Relaxed point defects in Sm5Ag2Sb (I4/mcm)

Each is one defect in a periodic cell, named by the atoms that it adds and removes. Nearby atoms may have rearranged, and its site needn't be the most stable one. Unless it was free, the lattice is the bulk crystal's, which may come from another functional.

One Sb vacancy (Ag16Sb7Sm40), relaxed in r2SCAN+rVV10:
63
Lattice="-8.2052 -8.2052 0 0 -16.4104 0 -16.4104 -16.4104 13.1538" pbc="T T T"
Ag -7.125 -21.614 0.049
Ag -3.002 -15.33 0.049
Sm -4.103 -12.308 0.017
Ag -5.203 -9.285 0.049
Sm -4.103 -4.103 0.017
Ag -1.08 -3.002 0.049
Sm -9.504 -21.741 1.948
Sm -6.934 -19.231 1.944
Sm -2.874 -17.71 1.948
Sm -5.385 -15.139 1.944
Sm -9.477 -13.59 1.944
Sm -6.906 -11.08 1.948
Sm -2.82 -9.477 1.944
Sm -5.331 -6.906 1.948
Sb -8.205 -16.41 3.288
Sb -4.103 -12.308 3.288
Sb -4.103 -4.103 3.288
Sm -13.59 -25.887 4.633
Sm -11.08 -23.316 4.629
Sm -6.906 -21.741 4.629
Sm -9.477 -19.231 4.633
Sm -13.536 -17.71 4.629
Sm -11.025 -15.139 4.633
Sm -6.934 -13.59 4.633
Sm -9.504 -11.08 4.629
Ag -11.207 -25.696 6.528
Ag -9.285 -21.614 6.528
Ag -15.33 -19.412 6.528
Ag -13.409 -15.33 6.528
Ag -15.32 -27.625 6.585
Sm -16.41 -24.616 6.617
Ag -13.401 -23.526 6.585
Sm -12.308 -20.513 6.56
Ag -11.214 -17.5 6.585
Sm -16.41 -16.41 6.586
Ag -9.295 -13.401 6.585
Sm -12.308 -12.308 6.56
Sm -15.144 -29.999 8.511
Sm -17.687 -27.455 8.519
Sm -13.571 -25.892 8.519
Sm -11.027 -23.35 8.511
Sm -15.134 -21.777 8.519
Sm -17.676 -19.232 8.511
Sm -13.589 -17.676 8.511
Sm -11.044 -15.134 8.519
Sb -16.41 -24.616 9.865
Sb -12.308 -20.513 9.865
Sb -16.41 -16.41 9.865
Sb -12.308 -12.308 9.865
Sm -19.232 -34.087 11.219
Sm -21.777 -31.544 11.211
Sm -17.676 -29.999 11.219
Sm -15.134 -27.455 11.211
Sm -19.249 -25.892 11.211
Sm -21.794 -23.35 11.219
Sm -17.687 -21.777 11.211
Sm -15.144 -19.232 11.219
Ag -21.607 -33.911 13.145
Ag -23.526 -29.812 13.145
Ag -17.5 -27.625 13.145
Sm -16.41 -24.616 13.113
Ag -19.419 -23.526 13.145
Sm -16.41 -16.41 13.145
